Relaxed surfaces of TaTc (Pm-3m)

Miller indices refer to the conventional cell with roughly a = 3.2 Å. A slab's termination, or an adsorbate's site, needn't be the most stable one. Unless it was free, the lattice is the bulk crystal's, which may come from another functional.

A (110) slab (7 Ta and 7 Tc atoms), relaxed in r2SCAN:
14
Lattice="3.1708 0 0 0 4.4842 0 0 0 28.3527" pbc="T T F"
Ta 0 0 7.506
Tc 1.585 2.242 7.564
Tc 1.585 0 9.694
Ta 0 2.242 9.674
Ta 0 0 11.94
Tc 1.585 2.242 11.935
Tc 1.585 0 14.176
Ta 0 2.242 14.176
Ta 0 0 16.412
Tc 1.585 2.242 16.418
Tc 1.585 0 18.658
Ta 0 2.242 18.679
Ta 0 0 20.846
Tc 1.585 2.242 20.788

A (100) slab (10 Ta and 10 Tc atoms), relaxed in r2SCAN:
20
Lattice="4.4842 0 0 0 4.4842 0 0 0 30.7541" pbc="T T F"
Tc 2.242 0 7.699
Ta 0 0 9.026
Ta 2.242 2.242 9.026
Tc 0 2.242 10.576
Tc 2.242 0 10.667
Ta 0 0 12.203
Ta 2.242 2.242 12.203
Tc 2.242 0 13.812
Tc 0 2.242 13.771
Ta 0 0 15.377
Ta 2.242 2.242 15.377
Tc 0 2.242 16.942
Tc 2.242 0 16.983
Ta 0 0 18.551
Ta 2.242 2.242 18.551
Tc 0 2.242 20.087
Tc 2.242 0 20.178
Ta 0 0 21.729
Ta 2.242 2.242 21.729
Tc 0 2.242 23.055

A (211) slab (12 Ta and 12 Tc atoms), relaxed in r2SCAN:
24
Lattice="4.4842 0 0 0 5.492 0 0 0 29.1393" pbc="T T F"
Tc 0 2.78 7.639
Ta 0 5.418 7.623
Ta 2.242 3.632 8.691
Tc 2.242 0.845 8.753
Ta 0 1.867 10.023
Tc 0 4.604 10.047
Ta 2.242 0.009 11.324
Tc 2.242 2.757 11.321
Tc 0 0.92 12.639
Ta 0 3.664 12.647
Ta 2.242 1.823 13.922
Tc 2.242 4.572 13.922
Ta 0 0.007 15.217
Tc 0 2.751 15.218
Tc 2.242 0.911 16.5
Ta 2.242 3.659 16.492
Ta 0 1.821 17.815
Tc 0 4.566 17.818
Tc 2.242 2.718 19.093
Ta 2.242 5.456 19.117
Tc 0 0.986 20.386
Ta 0 3.69 20.448
Ta 2.242 1.904 21.517
Tc 2.242 4.542 21.5

A (111) slab (8 Ta and 8 Tc atoms), relaxed in r2SCAN with the first 6 atoms held:
16
Lattice="4.4842 0 0 2.2421 3.8835 0 0 0 28.6301" pbc="T T F"
Ta 4.484 2.589 12.027
Tc 0 0 12.942
Ta 2.242 1.294 13.857
Tc 4.484 2.589 14.773
Ta 0 0 15.688
Tc 2.242 1.294 16.603
Tc 0 0 7.676
Ta 2.242 1.294 8.434
Tc 4.484 2.589 9.305
Ta 0 0 10.153
Tc 2.242 1.294 11.104
Ta 4.484 2.589 17.526
Tc 0 0 18.447
Ta 2.242 1.294 19.429
Tc 4.484 2.589 20.186
Ta 0 0 20.973

A (210) slab (22 Ta and 22 Tc atoms), relaxed in r2SCAN:
44
Lattice="6.3416 0 0 0 7.0902 0 0 0 30.4984" pbc="T T F"
Tc 1.585 6.509 7.704
Ta 0.044 1.413 8.283
Ta 3.126 1.413 8.283
Tc 1.585 3.421 8.924
Tc 4.756 3.45 8.948
Ta 0.002 5.648 9.529
Ta 3.169 5.648 9.529
Tc 1.585 0.706 10.34
Tc 4.756 0.666 10.292
Ta 3.176 2.85 10.991
Ta 6.336 2.85 10.991
Tc 1.585 4.967 11.683
Tc 4.756 4.969 11.714
Ta 0 7.084 12.42
Ta 3.171 7.084 12.42
Tc 1.585 2.131 13.136
Tc 4.756 2.123 13.126
Ta 3.174 4.252 13.83
Ta 6.339 4.252 13.83
Tc 1.585 6.377 14.535
Tc 4.756 6.38 14.542
Ta 0 1.418 15.249
Ta 3.171 1.418 15.249
Tc 1.585 3.547 15.957
Tc 4.756 3.55 15.964
Ta 0.003 5.674 16.669
Ta 3.168 5.674 16.669
Tc 1.585 0.713 17.372
Tc 4.756 0.705 17.362
Ta 0 2.842 18.078
Ta 3.171 2.842 18.078
Tc 1.585 4.957 18.784
Tc 4.756 4.959 18.815
Ta 0.006 7.076 19.507
Ta 3.165 7.076 19.507
Tc 4.756 2.13 20.158
Tc 1.585 2.17 20.207
Ta 3.173 4.278 20.97
Ta 6.34 4.278 20.97
Tc 1.585 6.476 21.55
Tc 4.756 6.505 21.575
Ta 3.215 1.423 22.215
Ta 6.297 1.423 22.215
Tc 4.756 3.417 22.794

A (221) slab (30 Ta and 30 Tc atoms), relaxed in r2SCAN:
60
Lattice="4.4842 0 0 0 13.4527 0 0 0 30.7541" pbc="T T F"
Tc 0 0.854 7.663
Ta 2.242 2.257 8.136
Ta 0 9.03 8.193
Tc 2.242 10.451 8.631
Tc 0 3.762 8.662
Ta 2.242 5.239 9.059
Ta 0 12.028 9.051
Tc 2.242 0.001 9.573
Tc 0 6.774 9.589
Ta 2.242 8.189 10.007
Ta 0 1.513 10.087
Tc 2.242 2.993 10.633
Tc 0 9.715 10.615
Ta 0 4.496 11.141
Ta 2.242 11.193 11.126
Tc 2.242 5.963 11.665
Tc 0 12.696 11.669
Ta 2.242 0.733 12.204
Ta 0 7.475 12.19
Tc 2.242 8.969 12.722
Tc 0 2.246 12.75
Ta 2.242 3.738 13.286
Ta 0 10.464 13.276
Tc 0 5.237 13.801
Tc 2.242 11.961 13.793
Ta 0 0.006 14.325
Ta 2.242 6.732 14.319
Tc 0 8.223 14.848
Tc 2.242 1.495 14.859
Ta 0 2.991 15.381
Ta 2.242 9.715 15.373
Tc 2.242 4.482 15.906
Tc 0 11.21 15.895
Ta 0 5.973 16.435
Ta 2.242 12.699 16.429
Tc 0 0.744 16.961
Tc 2.242 7.468 16.954
Ta 2.242 2.242 17.478
Ta 0 8.967 17.468
Tc 0 3.737 18.032
Tc 2.242 10.459 18.004
Ta 0 11.972 18.55
Ta 2.242 5.23 18.564
Tc 2.242 0.009 19.086
Tc 0 6.742 19.089
Ta 0 1.512 19.628
Ta 2.242 8.209 19.613
Tc 2.242 2.99 20.139
Tc 0 9.712 20.121
Ta 0 4.516 20.747
Ta 2.242 11.192 20.667
Tc 2.242 5.932 21.165
Tc 0 12.705 21.181
Ta 2.242 0.677 21.703
Ta 0 7.466 21.695
Tc 0 2.254 22.123
Tc 2.242 8.943 22.092
Ta 2.242 3.676 22.561
Ta 0 10.449 22.618
Tc 2.242 11.851 23.091
